Relaxed structures: Fd-3m YNi2(110) on Im-3m V(110)

1 cell of YNi2(110) on 6 of V(110), with [1-10] along [1-1-1]; the film is strained by +2.8% and +2.8% in the plane and −1.9% along its normal. The learned potential PET-MAD placed the film on the substrate, for up to three pairs of terminations. DFT then relaxed up to 6 Å on each side of the interface, with the rest of the substrate held and the rest of the film rigid, and the same atoms of each slab alone.

The interface (20 Ni, 36 V and 10 Y atoms), relaxed in r2SCAN+rVV10:
66
Lattice="-5.1596 0 0 0 -7.2968 0 0 0 36" pbc="T T F"
V -4.297 -6.093 6.549
V -1.717 -6.093 6.549
V -5.157 -3.66 6.549
V -2.577 -3.66 6.549
V -3.437 -1.228 6.549
V -0.857 -1.228 6.549
V -3.439 -4.874 8.514
V -0.859 -4.874 8.514
V -4.299 -2.441 8.514
V -1.719 -2.441 8.514
V -5.159 -0.009 8.514
V -2.579 -0.009 8.514
V -4.3 -6.082 10.648
V -1.721 -6.082 10.648
V -2.58 -3.65 10.648
V -0.001 -3.65 10.648
V -3.44 -1.218 10.648
V -0.861 -1.218 10.648
V -0.009 -7.282 12.743
V -3.438 -4.865 12.729
V -0.859 -4.865 12.721
V -4.289 -2.43 12.732
V -1.709 -2.448 12.745
V -2.59 -0.004 12.731
V -4.308 -6.081 14.823
V -1.722 -6.076 14.819
V -5.155 -3.657 14.821
V -2.568 -3.653 14.827
V -3.439 -1.219 14.796
V -0.858 -1.219 14.843
V -3.434 -4.871 16.802
V -4.22 -2.367 16.837
V -2.659 -0.074 16.833
V -0.856 -4.87 16.913
V -1.65 -2.424 16.891
V -0.065 -0.02 16.883
Ni -1.933 -6.427 18.659
Ni -4.925 -3.331 18.661
Ni -3.427 -1.231 19.12
Ni -0.848 -1.23 19.258
Y -4.619 -5.938 19.545
Y -2.237 -3.822 19.55
Ni -2.123 -6.723 20.928
Ni -4.73 -3.048 20.93
Y -2.131 -2.088 22.023
Y -4.718 -0.383 22.016
Ni -3.426 -4.885 22.066
Ni -0.846 -4.886 22.055
Ni -2.138 -6.716 23.314
Ni -4.712 -3.058 23.316
Y -4.713 -5.773 24.489
Y -2.133 -3.998 24.489
Ni -3.427 -1.242 24.489
Ni -0.841 -1.236 24.49
Ni -2.134 -6.674 25.724
Ni -4.713 -3.1 25.728
Y -2.13 -2.133 26.851
Y -4.71 -0.342 26.851
Ni -3.424 -4.884 27.02
Ni -0.848 -4.889 27.019
Ni -2.136 -6.61 28.246
Ni -4.715 -3.165 28.248
Ni -3.428 -1.243 29.057
Ni -0.849 -1.236 29.058
Y -4.709 -5.991 29.436
Y -2.127 -3.78 29.44

The strained slab of Fd-3m YNi2(110) alone (20 Ni and 10 Y atoms), relaxed in r2SCAN+rVV10:
30
Lattice="-5.1596 0 0 0 -7.2968 0 0 0 24" pbc="T T F"
Ni -2.129 -6.754 6.574
Ni -4.709 -3.038 6.575
Y -4.709 -5.931 7.285
Y -2.129 -3.861 7.288
Ni -3.419 -1.248 7.716
Ni -0.839 -1.247 7.716
Ni -2.13 -6.665 8.82
Ni -4.71 -3.126 8.821
Ni -3.421 -4.896 9.974
Ni -0.841 -4.896 9.974
Y -2.13 -2.173 10.011
Y -4.71 -0.32 10.01
Ni -2.131 -6.717 11.239
Ni -4.711 -3.075 11.239
Y -4.71 -5.783 12.447
Y -2.131 -4.007 12.447
Ni -3.424 -1.252 12.446
Ni -0.838 -1.245 12.448
Ni -2.131 -6.684 13.681
Ni -4.71 -3.11 13.686
Y -2.127 -2.143 14.808
Y -4.707 -0.351 14.808
Ni -3.421 -4.894 14.977
Ni -0.845 -4.898 14.976
Ni -2.133 -6.62 16.204
Ni -4.712 -3.175 16.205
Ni -3.425 -1.253 17.014
Ni -0.846 -1.245 17.016
Y -4.706 -6 17.393
Y -2.124 -3.789 17.397

The interface (20 Ni, 36 V and 10 Y atoms), relaxed in r2SCAN+rVV10:
66
Lattice="-5.1596 0 0 0 -7.2968 0 0 0 38.4" pbc="T T F"
V -4.297 -6.093 7.439
V -1.717 -6.093 7.439
V -5.157 -3.66 7.439
V -2.577 -3.66 7.439
V -3.437 -1.228 7.439
V -0.857 -1.228 7.439
V -3.439 -4.874 9.404
V -0.859 -4.874 9.404
V -4.299 -2.441 9.404
V -1.719 -2.441 9.404
V -5.159 -0.009 9.404
V -2.579 -0.009 9.404
V -4.3 -6.082 11.539
V -1.721 -6.082 11.539
V -2.58 -3.65 11.539
V -0.001 -3.65 11.539
V -3.44 -1.218 11.539
V -0.861 -1.218 11.539
V -3.442 -4.869 13.636
V -0.872 -4.859 13.608
V -4.29 -2.434 13.583
V -1.718 -2.425 13.59
V -2.583 -7.291 13.653
V -0.007 -0.004 13.654
V -5.152 -3.653 15.662
V -2.578 -3.648 15.676
V -3.417 -1.168 15.725
V -0.851 -1.205 15.709
V -4.296 -6.076 15.759
V -1.738 -6.096 15.762
V -4.237 -2.366 17.647
V -1.656 -2.403 17.609
V -0.012 -7.168 17.736
V -0.894 -4.883 17.695
V -3.395 -4.898 17.809
V -2.588 -0.012 18.127
Ni -5.115 -3.774 19.398
Ni -4.014 -5.858 20.022
Ni -1.433 -5.841 19.965
Y -2.6 -3.149 20.28
Y -0.075 -1.107 20.273
Ni -2.697 -0.313 21.412
Ni -0.124 -4.01 21.626
Y -0.155 -6.675 22.719
Y -2.733 -4.974 22.693
Ni -3.987 -2.164 22.701
Ni -1.409 -2.151 22.707
Ni -2.724 -0.34 23.905
Ni -0.143 -3.981 23.973
Ni -4.009 -5.813 25.152
Ni -1.435 -5.82 25.151
Y -2.721 -3.055 25.151
Y -0.141 -1.279 25.151
Ni -0.143 -3.97 26.335
Ni -2.722 -0.361 26.394
Y -0.14 -6.724 27.566
Y -2.719 -4.895 27.561
Ni -4.007 -2.157 27.654
Ni -1.441 -2.154 27.655
Ni -0.143 -3.937 28.728
Ni -2.722 -0.429 28.917
Ni -4.018 -5.808 29.81
Ni -1.428 -5.811 29.809
Y -0.134 -1.141 30.179
Y -2.715 -3.318 30.299
Ni -0.134 -3.986 30.97

The strained slab of Fd-3m YNi2(110) alone (20 Ni and 10 Y atoms), relaxed in r2SCAN+rVV10:
30
Lattice="-5.1596 0 0 0 -7.2968 0 0 0 25.6" pbc="T T F"
Ni -0.113 -4.028 6.946
Y -2.692 -3.336 7.692
Y -0.112 -1.189 7.805
Ni -3.988 -5.821 8.153
Ni -1.399 -5.822 8.153
Ni -2.694 -0.431 9.051
Ni -0.114 -3.952 9.192
Ni -3.974 -2.167 10.294
Ni -1.415 -2.167 10.293
Y -0.114 -6.73 10.394
Y -2.694 -4.908 10.416
Ni -0.115 -3.966 11.59
Ni -2.695 -0.368 11.57
Ni -3.982 -5.814 12.81
Ni -1.408 -5.821 12.809
Y -2.694 -3.055 12.809
Y -0.114 -1.28 12.809
Ni -0.116 -3.971 13.994
Ni -2.695 -0.362 14.052
Y -0.113 -6.725 15.224
Y -2.692 -4.896 15.219
Ni -3.98 -2.158 15.312
Ni -1.414 -2.155 15.313
Ni -0.117 -3.938 16.386
Ni -2.695 -0.429 16.575
Ni -3.991 -5.808 17.468
Ni -1.401 -5.812 17.467
Y -0.106 -1.142 17.837
Y -2.688 -3.319 17.957
Ni -0.107 -3.987 18.628

The interface (20 Ni, 36 V and 10 Y atoms), relaxed in r2SCAN+rVV10:
66
Lattice="-5.1596 0 0 0 -7.2968 0 0 0 38.4" pbc="T T F"
V -4.297 -6.093 7.592
V -1.717 -6.093 7.592
V -5.157 -3.66 7.592
V -2.577 -3.66 7.592
V -3.437 -1.228 7.592
V -0.857 -1.228 7.592
V -3.439 -4.874 9.557
V -0.859 -4.874 9.557
V -4.299 -2.441 9.557
V -1.719 -2.441 9.557
V -5.159 -0.009 9.557
V -2.579 -0.009 9.557
V -4.3 -6.082 11.691
V -1.721 -6.082 11.691
V -2.58 -3.65 11.691
V -0.001 -3.65 11.691
V -3.44 -1.218 11.691
V -0.861 -1.218 11.691
V -3.441 -4.866 13.743
V -0.862 -4.865 13.726
V -4.3 -2.431 13.785
V -1.731 -2.416 13.799
V -5.15 -0.018 13.796
V -2.581 -0.004 13.786
V -4.272 -6.107 15.829
V -1.702 -6.123 15.831
V -2.616 -3.625 15.83
V -0.023 -3.613 15.832
V -0.862 -1.22 15.923
V -3.441 -1.221 15.98
V -3.446 -4.872 17.716
V -0.866 -4.873 17.668
V -1.885 -2.306 17.88
V -5.001 -0.143 17.869
V -2.413 -7.133 18.224
V -4.467 -2.614 18.216
Ni -3.439 -1.233 20.002
Ni -0.864 -1.237 19.963
Y -4.738 -5.872 20.243
Y -2.151 -3.911 20.241
Ni -2.154 -6.731 21.255
Ni -4.73 -3.038 21.253
Ni -3.439 -4.887 22.557
Ni -0.86 -4.884 22.565
Y -2.15 -2.07 22.569
Y -4.725 -0.404 22.578
Ni -2.146 -6.698 23.744
Ni -4.732 -3.074 23.744
Y -4.728 -5.771 24.983
Y -2.148 -3.995 24.983
Ni -3.441 -1.24 24.983
Ni -0.856 -1.233 24.985
Ni -2.15 -6.697 26.179
Ni -4.73 -3.07 26.181
Y -2.146 -2.16 27.439
Y -4.727 -0.308 27.438
Ni -3.439 -4.88 27.468
Ni -0.862 -4.884 27.468
Ni -2.151 -6.651 28.588
Ni -4.729 -3.114 28.59
Ni -3.44 -1.233 29.722
Ni -0.859 -1.231 29.724
Y -4.723 -5.943 30.209
Y -2.142 -3.82 30.21
Ni -2.142 -6.745 30.837
Ni -4.724 -3.009 30.84

The strained slab of Fd-3m YNi2(110) alone (20 Ni and 10 Y atoms), relaxed in r2SCAN+rVV10:
30
Lattice="-5.1596 0 0 0 -7.2968 0 0 0 24" pbc="T T F"
Y -4.723 -6.017 6.61
Y -2.143 -3.785 6.609
Ni -3.435 -1.253 6.957
Ni -0.855 -1.253 6.957
Ni -2.144 -6.649 7.804
Ni -4.724 -3.154 7.804
Ni -3.434 -4.901 9.005
Ni -0.855 -4.902 9.005
Y -2.144 -2.139 9.187
Y -4.723 -0.366 9.187
Ni -2.144 -6.68 10.3
Ni -4.724 -3.123 10.3
Y -4.723 -5.788 11.551
Y -2.143 -4.012 11.551
Ni -3.437 -1.257 11.551
Ni -0.851 -1.25 11.552
Ni -2.145 -6.715 12.747
Ni -4.726 -3.087 12.749
Ni -3.435 -4.898 14.036
Ni -0.857 -4.901 14.036
Y -2.141 -2.177 14.007
Y -4.723 -0.325 14.006
Ni -2.146 -6.669 15.155
Ni -4.724 -3.131 15.158
Ni -3.435 -1.25 16.29
Ni -0.854 -1.248 16.292
Y -4.718 -5.961 16.776
Y -2.138 -3.837 16.778
Ni -2.137 -6.762 17.405
Ni -4.72 -3.026 17.407
